Relaxed structures: P4/mmm NbIr(101) on I41md NbP(001)

5 cells of NbIr(101) on 6 of NbP(001), with [10-1] along [1-10]; the film is strained by −0.8% and −1.7% in the plane and +1.3% along its normal. The learned potential PET-MAD placed the film on the substrate, for up to three pairs of terminations. DFT then relaxed up to 6 Å on each side of the interface, with the rest of the substrate held and the rest of the film rigid, and the same atoms of each slab alone.

The interface (30 Ir, 60 Nb and 30 P atoms), relaxed in r2SCAN+rVV10:
120
Lattice="3.3343 3.3343 0 -10.0029 10.0029 0 0 0 40.32" pbc="T T F"
P -1.667 4.993 7.012
P 1.668 4.993 7.012
P -5.001 8.327 7.012
P -1.667 8.327 7.012
P -8.335 11.662 7.012
P -5.001 11.662 7.012
Nb 0.003 3.326 7.895
Nb -3.331 6.66 7.895
Nb 0.003 6.66 7.895
Nb -6.665 9.994 7.895
Nb -3.331 9.994 7.895
Nb -6.665 13.329 7.895
P 0.002 1.66 9.832
P -3.333 4.994 9.832
P 0.002 4.994 9.832
P -6.667 8.328 9.832
P -3.333 8.328 9.832
P -6.667 11.663 9.832
Nb -1.666 3.328 10.797
Nb 1.668 3.328 10.797
Nb -5 6.662 10.797
Nb -1.666 6.662 10.797
Nb -8.335 9.997 10.797
Nb -5 9.997 10.797
P 0 0 12.687
P -3.334 3.334 12.687
P 0 3.334 12.687
P -6.669 6.669 12.687
P -3.334 6.669 12.687
P -6.669 10.003 12.687
Nb -1.667 1.667 13.63
Nb 1.667 1.667 13.63
Nb -5.002 5.001 13.63
Nb -1.667 5.002 13.63
Nb -8.336 8.336 13.63
Nb -5.002 8.336 13.63
P 1.636 3.331 15.534
P -4.99 6.656 15.534
P -1.666 6.663 15.55
P -8.347 10.012 15.513
P -4.99 10.004 15.515
P -1.684 3.335 15.555
Nb -6.662 8.348 16.429
Nb -6.674 11.676 16.432
Nb -0.025 1.645 16.49
Nb -3.34 5.005 16.527
Nb -0.012 4.995 16.513
Nb -3.329 8.333 16.474
P -8.314 8.356 18.311
P 1.616 4.894 18.449
P -5.009 8.346 18.357
P -1.75 8.287 18.449
P -8.306 11.666 18.367
P -1.62 5.042 18.475
Nb -6.641 10.025 19.21
Nb -0.06 3.207 19.339
Nb -3.434 6.626 19.321
Nb -6.715 6.721 19.31
Nb -9.933 9.968 19.301
Nb -3.279 3.378 19.353
Ir -7.726 8.997 21.421
Nb -1.053 5.674 21.614
Ir 0.355 1.176 21.693
Ir -1.653 3.089 21.719
Nb 1.105 3.874 21.716
Ir -3.633 5.048 21.706
Ir -5.539 7.079 21.693
Nb -2.874 7.833 21.697
Nb -4.991 9.681 21.74
Nb -7.07 11.736 21.678
Nb -0.185 2.518 24.03
Ir 2.482 3.189 23.995
Nb -2.187 4.533 23.995
Ir 0.468 5.203 24.017
Nb -4.19 6.525 24.023
Ir -1.517 7.186 24.015
Nb -6.242 8.515 23.969
Ir -3.525 9.194 24.006
Nb -8.189 10.477 23.959
Ir -5.553 11.171 23.974
Ir 1.308 2.022 26.317
Ir -0.692 4.023 26.317
Nb 1.975 4.69 26.317
Ir -2.693 6.024 26.317
Nb -0.026 6.691 26.317
Ir -4.694 8.024 26.317
Nb -2.026 8.691 26.317
Ir -6.694 10.025 26.317
Nb -4.027 10.692 26.317
Nb -6.027 12.692 26.317
Ir 0.129 0.843 28.64
Ir -1.872 2.844 28.64
Nb 0.796 3.511 28.64
Ir -3.872 4.845 28.64
Nb -1.205 5.511 28.64
Ir -5.873 6.845 28.64
Nb -3.205 7.512 28.64
Ir -7.873 8.846 28.64
Nb -5.206 9.513 28.64
Nb -7.207 11.513 28.64
Nb -0.372 2.335 30.881
Nb -2.372 4.336 30.881
Nb -4.373 6.337 30.881
Nb -6.373 8.337 30.881
Nb -8.374 10.338 30.881
Ir 2.315 3.024 31.124
Ir 0.314 5.024 31.124
Ir -1.686 7.025 31.124
Ir -3.687 9.025 31.124
Ir -5.688 11.026 31.124
Ir 0.633 1.346 33.152
Ir -1.367 3.346 33.152
Ir -3.368 5.347 33.152
Ir -5.369 7.347 33.152
Ir -7.369 9.348 33.152
Nb 1.299 4.012 33.365
Nb -0.702 6.012 33.365
Nb -2.702 8.013 33.365
Nb -4.703 10.014 33.365
Nb -6.703 12.014 33.365

The strained slab of P4/mmm NbIr(101) alone (30 Ir and 30 Nb atoms), relaxed in r2SCAN+rVV10:
60
Lattice="3.3343 3.3343 0 -10.0029 10.0029 0 0 0 25.6" pbc="T T F"
Nb 1.411 4.137 6.868
Nb -0.589 6.137 6.868
Nb -2.59 8.138 6.868
Nb -4.591 10.139 6.868
Nb -6.591 12.139 6.868
Ir 0.749 1.473 7.16
Ir -1.252 3.474 7.159
Ir -3.252 5.475 7.159
Ir -5.253 7.475 7.159
Ir -7.254 9.476 7.16
Ir 2.399 3.123 9.163
Ir 0.398 5.124 9.163
Ir -1.603 7.124 9.162
Ir -3.603 9.125 9.163
Ir -5.604 11.126 9.163
Nb -0.266 2.46 9.409
Nb -2.267 4.46 9.409
Nb -4.267 6.46 9.409
Nb -6.267 8.461 9.409
Nb -8.268 10.462 9.409
Ir 1.24 1.964 11.638
Ir -0.761 3.964 11.638
Nb 1.906 4.631 11.638
Ir -2.762 5.965 11.638
Nb -0.094 6.632 11.638
Ir -4.762 7.966 11.638
Nb -2.095 8.633 11.638
Ir -6.763 9.966 11.638
Nb -4.095 10.633 11.638
Nb -6.096 12.634 11.638
Ir 0.061 0.785 13.961
Ir -1.94 2.785 13.961
Nb 0.727 3.452 13.961
Ir -3.941 4.786 13.961
Nb -1.273 5.453 13.961
Ir -5.941 6.787 13.961
Nb -3.274 7.453 13.961
Ir -7.942 8.787 13.961
Nb -5.274 9.454 13.961
Nb -7.275 11.455 13.961
Nb -0.44 2.277 16.203
Nb -2.441 4.277 16.203
Nb -4.441 6.278 16.203
Nb -6.442 8.278 16.203
Nb -8.443 10.279 16.203
Ir 2.246 2.965 16.445
Ir 0.246 4.966 16.445
Ir -1.755 6.966 16.445
Ir -3.755 8.967 16.445
Ir -5.756 10.967 16.445
Ir 0.565 1.287 18.474
Ir -1.436 3.288 18.474
Ir -3.437 5.288 18.474
Ir -5.437 7.289 18.474
Ir -7.438 9.289 18.474
Nb 1.23 3.953 18.686
Nb -0.77 5.954 18.686
Nb -2.771 7.954 18.686
Nb -4.771 9.955 18.686
Nb -6.772 11.956 18.686
